Relaxed point defects in Zn2SiO4 (R-3)

Each is one defect in a periodic cell, named by the atoms that it adds and removes. Nearby atoms may have rearranged, and its site needn't be the most stable one. Unless it was free, the lattice is the bulk crystal's, which may come from another functional.

Cr in place of one Si atom (CrO48Si11Zn24, charge -1, atomic moments summing to 2.7 μB), loosely relaxed in r2SCAN:
84
Lattice="6.9719 -4.0252 6.1921 -6.9719 -4.0252 6.1921 0 -8.0504 -6.1921" pbc="T T T"
O 2.244 -9.338 -3.882
O 0.005 -5.531 -3.886
O -2.222 -9.324 -3.819
Zn -1.684 -10.402 -2.306
Zn 2.842 -8.377 -2.311
Zn -1.117 -5.462 -2.296
Zn 1.167 -10.642 -0.794
Zn -2.853 -7.738 -0.762
Zn 1.788 -5.759 -0.816
O -0.09 -5.546 -0.705
O -2.042 -9.561 -0.565
O 2.352 -9.071 -0.543
Cr -1.279 -5.356 0.734
Zn -4.162 -12.316 0.777
O -2.267 -11.89 0.77
O 0.022 -10.629 0.769
Si -1.602 -10.397 0.772
Zn 5.795 -9.581 0.79
Si 2.886 -8.267 0.785
O 4.511 -8.144 0.766
O -2.574 -6.7 0.794
O 2.365 -6.723 0.774
O -2.439 -3.939 0.792
Zn -1.625 -2.238 0.794
O -4.958 -10.538 0.938
O 4.629 -11.138 0.965
O 0.326 -2.525 0.964
O -1.991 -9.586 2.126
O 2.354 -8.987 2.145
O -0.224 -5.664 2.218
O 2.497 -12.01 2.332
Si 4.12 -11.844 2.343
Zn 1.205 -10.561 2.31
Si -5.344 -9.752 2.312
Zn -2.806 -7.795 2.31
Zn 1.657 -5.769 2.317
O 2.212 -3.889 2.338
Si 1.238 -2.585 2.314
O -4.706 -8.26 2.36
O -0.301 -13.578 2.544
O 4.951 -5.545 2.53
O -4.73 -5.023 2.567
O -4.827 -10.595 3.61
O 0.288 -2.523 3.65
O 4.604 -11.018 3.665
O 4.729 -7.868 3.85
Zn -1.195 -5.526 3.827
Si -1.251 -13.547 3.873
O -2.192 -12.219 3.872
Zn -1.627 -10.362 3.864
Zn 2.837 -8.273 3.908
Si 5.398 -6.381 3.869
Si -4.159 -4.241 3.88
O -2.534 -4.102 3.877
O 0.309 -10.563 4.034
O -2.302 -7.122 4.068
O 2.047 -6.492 4.102
O -0.352 -13.649 5.224
O 5.035 -5.525 5.204
O -4.671 -4.982 5.24
Zn 1.588 -13.791 5.407
O 2.159 -11.95 5.368
Si 1.213 -10.627 5.387
O -2.212 -9.379 5.43
O 2.173 -9.309 5.394
Si -2.797 -7.847 5.427
Zn -5.772 -6.616 5.406
Si 1.573 -5.671 5.421
O -0.04 -5.402 5.393
O 2.268 -4.192 5.443
Zn 4.158 -3.793 5.404
O -4.413 -7.988 5.458
O 0.284 -10.612 6.738
O -2.271 -7.054 6.76
O 1.917 -6.508 6.776
Zn -1.663 -10.394 6.985
Zn 2.687 -8.33 6.99
Zn -1.151 -5.441 6.97
Zn 1.19 -10.681 8.48
Zn -2.827 -7.781 8.491
Zn 1.661 -5.715 8.526
O 0.041 -10.655 10.047
O -2.28 -6.77 10.052
O 2.239 -6.73 10.069

Cr in place of one Si atom (CrO96Si23Zn48, charge +1, atomic moments summing to 0.9 μB), relaxed in r2SCAN:
168
Lattice="-6.9719 12.0756 0 6.9719 12.0756 0 0 8.0504 -12.3841" pbc="T T T"
O 0.309 13.579 -11.819
O -2.32 17.085 -11.824
O 2.042 17.617 -11.812
Zn -1.217 10.579 -11.628
O -2.5 12.029 -11.608
Zn -1.64 13.777 -11.588
Zn 2.846 15.821 -11.586
O 4.782 15.966 -11.621
Zn 5.398 17.803 -11.605
Zn -1.186 18.688 -11.558
Zn -4.171 19.907 -11.608
O -2.269 20.3 -11.633
O 0.038 21.534 -11.607
Si -1.581 21.78 -11.608
Si 2.846 23.96 -11.604
O -2.272 25.426 -11.61
O 2.248 25.483 -11.609
Si -1.252 26.707 -11.608
O 4.647 21.058 -11.417
O -4.991 21.673 -11.438
O 0.365 29.714 -11.424
O -1.971 22.592 -10.253
O -0.354 26.639 -10.253
O 2.339 23.212 -10.248
Si 1.595 10.412 -10.085
O -0.026 10.656 -10.088
Zn 1.195 13.505 -10.072
O -4.774 16.231 -10.051
Zn -2.836 16.36 -10.07
Si -5.71 17.566 -10.068
Zn 1.661 18.415 -10.065
O -4.688 18.845 -10.069
O 4.74 18.788 -10.061
Si 4.137 20.307 -10.069
Zn 1.223 21.616 -10.072
Zn -2.79 24.36 -10.076
Zn 1.58 26.468 -10.074
O 2.281 11.889 -10.048
O 2.515 20.167 -10.04
O -2.025 14.567 -9.833
O 2.325 15.105 -9.836
O -0.291 18.614 -9.828
O 2.031 9.552 -8.755
O -6.66 17.614 -8.733
O 4.65 21.109 -8.723
Zn -1.221 10.646 -8.591
O -2.277 12.256 -8.472
O 0.036 13.474 -8.508
Si -1.579 13.735 -8.499
Si 2.84 15.908 -8.504
O 4.463 16.052 -8.519
O -2.273 17.378 -8.516
O 2.244 17.433 -8.501
Zn 5.331 17.788 -8.508
Si -1.251 18.658 -8.503
Zn -4.12 19.835 -8.509
O -2.185 19.994 -8.522
Zn -1.569 21.833 -8.511
Zn 2.786 23.945 -8.51
Zn -1.217 26.685 -8.514
O 0.373 21.679 -8.318
O -2.314 25.079 -8.328
O 1.976 25.704 -8.324
O -1.964 14.566 -7.15
O 2.328 15.165 -7.147
O -0.364 18.59 -7.14
Zn 1.765 10.367 -7.025
O 2.522 12.132 -6.951
Si 4.151 12.268 -6.972
Zn 1.226 13.573 -6.977
Si -5.388 14.454 -6.977
O -4.697 15.928 -6.956
Zn -2.807 16.332 -6.976
Zn -5.786 17.539 -6.981
Zn 1.565 18.397 -6.965
Zn 4.106 20.328 -7.023
Si 1.266 21.594 -6.963
O -2.248 22.808 -6.969
O 2.319 22.856 -6.959
O -0.033 26.772 -6.974
O 2.187 20.246 -6.938
O -0.267 10.581 -6.831
O -4.649 19.141 -6.751
O 4.958 18.596 -6.749
O 4.664 13.066 -5.64
O -4.951 13.614 -5.635
O 0.315 21.656 -5.633
O 0.04 5.44 -5.416
O -2.244 9.231 -5.408
O 2.196 9.383 -5.424
Cr -1.222 10.604 -5.414
Zn -4.214 11.831 -5.407
O -2.211 11.991 -5.422
Zn -1.558 13.878 -5.402
Zn 5.792 14.67 -5.413
Zn 2.802 15.886 -5.404
O 4.7 16.278 -5.429
Si 5.394 17.75 -5.413
Zn -1.232 18.643 -5.403
Si -4.142 19.938 -5.415
O -2.522 20.098 -5.43
Zn -1.64 21.835 -5.404
O 0.352 13.554 -5.227
O -2.335 17.039 -5.224
O 1.968 17.642 -5.222
O -1.962 6.483 -4.051
O 2.319 7.13 -4.056
O -0.324 10.532 -3.977
Zn 1.217 5.524 -3.871
O 2.216 12.206 -3.859
Zn 4.168 12.355 -3.889
Si 1.26 13.529 -3.869
Zn -5.328 14.415 -3.88
O -2.236 14.78 -3.854
O 2.259 14.82 -3.872
O -4.467 16.153 -3.856
Si -2.846 16.305 -3.864
Si 1.569 18.453 -3.87
O -0.046 18.711 -3.869
O 2.256 19.938 -3.862
Zn 1.177 21.557 -3.877
Zn -2.832 8.188 -3.822
Zn 1.691 10.363 -3.844
O -4.623 11.069 -3.668
O 6.664 14.588 -3.661
O -2.03 22.627 -3.655
O 0.311 13.56 -2.536
O -2.336 17.103 -2.531
O 2.015 17.615 -2.538
O -2.494 12.035 -2.371
Zn -1.572 5.712 -2.296
Zn 2.809 7.818 -2.298
Si -4.122 11.884 -2.333
O 4.699 13.347 -2.322
O -4.725 13.402 -2.339
Zn -1.637 13.793 -2.295
Si 5.715 14.63 -2.326
Zn 2.83 15.828 -2.306
O 4.772 15.959 -2.337
Zn -1.189 18.694 -2.3
O -2.272 20.308 -2.337
O 0.036 21.546 -2.319
Si -1.585 21.785 -2.318
Zn -1.245 10.583 -2.209
O 0.362 5.562 -2.126
O -2.318 8.972 -2.131
O 1.977 9.588 -2.112
O -0.352 2.484 -0.976
O 5.001 10.524 -0.963
O -4.617 11.132 -0.98
Si 1.26 5.487 -0.768
O -2.236 6.709 -0.768
O 2.277 6.769 -0.763
Si -2.837 8.229 -0.766
Si 1.598 10.411 -0.755
O 2.28 11.89 -0.758
Zn 4.18 12.286 -0.782
Zn 1.195 13.507 -0.778
Zn -5.387 14.389 -0.799
O -4.776 16.228 -0.761
Zn -2.836 16.368 -0.781
Zn 1.647 18.414 -0.784
O 2.513 20.164 -0.771
Zn 1.224 21.616 -0.781
O -0.024 10.653 -0.737
O -2.021 14.579 -0.555
O 2.334 15.105 -0.553
O -0.302 18.616 -0.558
